Relaxed structures: Pm-3m CsBr(110) on R-3m CsICl2(01-12)

5 cells of CsBr(110) on 4 of CsICl2(01-12), with [1-10] along [2-1-10]; the film is strained by +3.2% and +2.0% in the plane and −1.3% along its normal. The learned potential PET-MAD placed the film on the substrate, for up to three pairs of terminations. DFT then relaxed up to 6 Å on each side of the interface, with the rest of the substrate held and the rest of the film rigid, and the same atoms of each slab alone.

The interface (30 Br, 40 Cl, 50 Cs and 20 I atoms), relaxed in r2SCAN+rVV10:
140
Lattice="0 6.2363 0 -21.7741 0 0 0 0 51.2" pbc="T T F"
Cl -20.556 3.114 6.89
Cl -15.112 3.114 6.89
Cl -9.669 3.114 6.89
Cl -4.225 3.114 6.89
I -17 3.12 8.555
I -11.557 3.12 8.555
I -6.113 3.12 8.555
I -0.67 3.12 8.555
Cs -19.724 0.005 8.723
Cs -14.28 0.005 8.723
Cs -8.837 0.005 8.723
Cs -3.393 0.005 8.723
Cl -18.92 3.122 10.306
Cl -13.477 3.122 10.306
Cl -8.033 3.122 10.306
Cl -2.59 3.122 10.306
Cl -16.968 0.005 11.018
Cl -11.524 0.005 11.018
Cl -6.081 0.005 11.018
Cl -0.637 0.005 11.018
I -18.882 0 12.719
I -13.438 0 12.719
I -7.995 0 12.719
I -2.551 0 12.719
Cs -21.604 3.118 12.719
Cs -16.16 3.118 12.719
Cs -10.717 3.118 12.719
Cs -5.273 3.118 12.719
Cl -20.796 0 14.407
Cl -15.352 0 14.407
Cl -9.909 0 14.407
Cl -4.465 0 14.407
Cl -18.839 3.118 15.082
Cl -13.396 3.118 15.082
Cl -7.952 3.118 15.082
Cl -2.509 3.118 15.082
Cs -18.032 0 16.77
Cs -12.588 0 16.77
Cs -7.144 0 16.77
Cs -1.701 0 16.77
I -20.753 3.118 16.77
I -15.31 3.118 16.77
I -9.866 3.118 16.77
I -4.423 3.118 16.77
Cl -17.224 3.118 18.457
Cl -11.78 3.118 18.457
Cl -6.337 3.118 18.457
Cl -0.893 3.118 18.457
Cl -20.711 0 19.132
Cl -15.267 0 19.132
Cl -9.824 0 19.132
Cl -4.38 0 19.132
I -17.181 0 20.82
I -11.738 0 20.82
I -6.294 0 20.82
I -0.85 0 20.82
Cs -19.903 3.118 20.82
Cs -14.459 3.118 20.82
Cs -9.016 3.118 20.82
Cs -3.572 3.118 20.82
Cl -19.089 0.001 22.537
Cl -13.656 0.001 22.526
Cl -8.209 0.001 22.525
Cl -2.75 0.001 22.542
Cl -17.122 3.12 23.183
Cl -11.758 3.12 23.208
Cl -6.236 3.119 23.207
Cl -0.699 3.12 23.224
I -8.203 3.12 24.84
I -19.019 3.121 24.874
I -13.681 3.121 24.881
I -2.657 3.12 24.854
Cs -11.013 0.003 25.04
Cs -5.514 0.001 24.99
Cs -21.771 0.004 25.091
Cs -16.391 0.004 25.059
Cl -10.248 3.121 26.363
Cl -4.673 3.119 26.393
Cl -15.674 3.123 26.488
Cl -20.932 3.122 26.552
Br -20.538 0.003 29.116
Br -16.126 0.003 29.073
Br -11.697 0 29.143
Cs -18.329 3.121 29.102
Br -7.37 0.003 29.275
Br -3.087 0.001 29.263
Cs -13.813 3.116 29.29
Cs -1.005 3.117 29.335
Cs -9.477 3.12 29.537
Cs -5.259 3.122 29.584
Cs -18.294 0.002 32.111
Cs -13.973 0.001 32.161
Cs -0.828 0.001 32.196
Br -20.458 3.12 32.192
Br -16.108 3.12 32.176
Cs -9.596 0.003 32.253
Cs -5.197 0.004 32.278
Br -11.758 3.12 32.289
Br -3.027 3.12 32.328
Br -7.399 3.121 32.387
Br -20.461 0.002 35.207
Br -16.106 0.002 35.207
Br -11.751 0.002 35.207
Br -7.396 0.002 35.207
Br -3.041 0.002 35.207
Cs -18.283 3.12 35.207
Cs -13.928 3.12 35.207
Cs -9.573 3.12 35.207
Cs -5.219 3.12 35.207
Cs -0.864 3.12 35.207
Cs -18.283 0.002 38.187
Cs -13.928 0.002 38.187
Cs -9.573 0.002 38.187
Cs -5.219 0.002 38.187
Cs -0.864 0.002 38.187
Br -20.461 3.12 38.187
Br -16.106 3.12 38.187
Br -11.751 3.12 38.187
Br -7.396 3.12 38.187
Br -3.041 3.12 38.187
Cs -18.272 3.129 41.177
Cs -13.917 3.129 41.177
Cs -9.562 3.129 41.177
Cs -5.207 3.129 41.177
Cs -0.852 3.129 41.177
Br -20.471 6.235 41.182
Br -16.116 6.235 41.182
Br -11.761 6.235 41.182
Br -7.406 6.235 41.182
Br -3.051 6.235 41.182
Cs -18.283 0.001 44.142
Cs -13.928 0.001 44.142
Cs -9.573 0.001 44.142
Cs -5.219 0.001 44.142
Cs -0.864 0.001 44.142
Br -20.46 3.115 44.159
Br -16.105 3.115 44.159
Br -11.751 3.115 44.159
Br -7.396 3.115 44.159
Br -3.041 3.115 44.159

The strained slab of Pm-3m CsBr(110) alone (30 Br and 30 Cs atoms), relaxed in r2SCAN+rVV10:
60
Lattice="0 6.2363 0 -21.7741 0 0 0 0 28" pbc="T T F"
Br -11.752 0.001 6.529
Br -7.397 0.007 6.531
Br -3.044 0.003 6.532
Cs -13.916 3.117 6.542
Cs -0.871 3.119 6.54
Br -20.462 6.236 6.526
Br -16.106 6.233 6.531
Cs -18.278 3.121 6.558
Cs -9.557 3.134 6.551
Cs -5.218 3.129 6.559
Cs -18.279 0.001 9.521
Cs -9.583 0.007 9.515
Cs -5.209 0.008 9.519
Cs -0.84 0.001 9.515
Br -20.458 3.119 9.507
Br -16.106 3.118 9.511
Br -11.751 3.121 9.507
Br -7.394 3.124 9.506
Br -3.037 3.122 9.508
Cs -13.946 6.233 9.515
Br -20.458 0.003 12.522
Br -16.103 0.003 12.522
Br -11.749 0.003 12.522
Br -7.394 0.003 12.522
Br -3.039 0.003 12.522
Cs -18.281 3.121 12.522
Cs -13.926 3.121 12.522
Cs -9.571 3.121 12.522
Cs -5.216 3.121 12.522
Cs -0.862 3.121 12.522
Cs -18.281 0.003 15.502
Cs -13.926 0.003 15.502
Cs -9.571 0.003 15.502
Cs -5.216 0.003 15.502
Cs -0.862 0.003 15.502
Br -20.458 3.121 15.502
Br -16.103 3.121 15.502
Br -11.749 3.121 15.502
Br -7.394 3.121 15.502
Br -3.039 3.121 15.502
Br -20.468 -0.001 18.497
Br -16.114 -0.001 18.497
Br -11.759 -0.001 18.497
Br -7.404 -0.001 18.497
Br -3.049 -0.001 18.497
Cs -18.269 3.13 18.492
Cs -13.914 3.13 18.492
Cs -9.56 3.13 18.492
Cs -5.205 3.13 18.492
Cs -0.85 3.13 18.492
Cs -18.281 0.002 21.457
Cs -13.926 0.002 21.457
Cs -9.571 0.002 21.457
Cs -5.216 0.002 21.457
Cs -0.862 0.002 21.457
Br -20.458 3.116 21.474
Br -16.103 3.116 21.474
Br -11.748 3.116 21.474
Br -7.393 3.116 21.474
Br -3.038 3.116 21.474
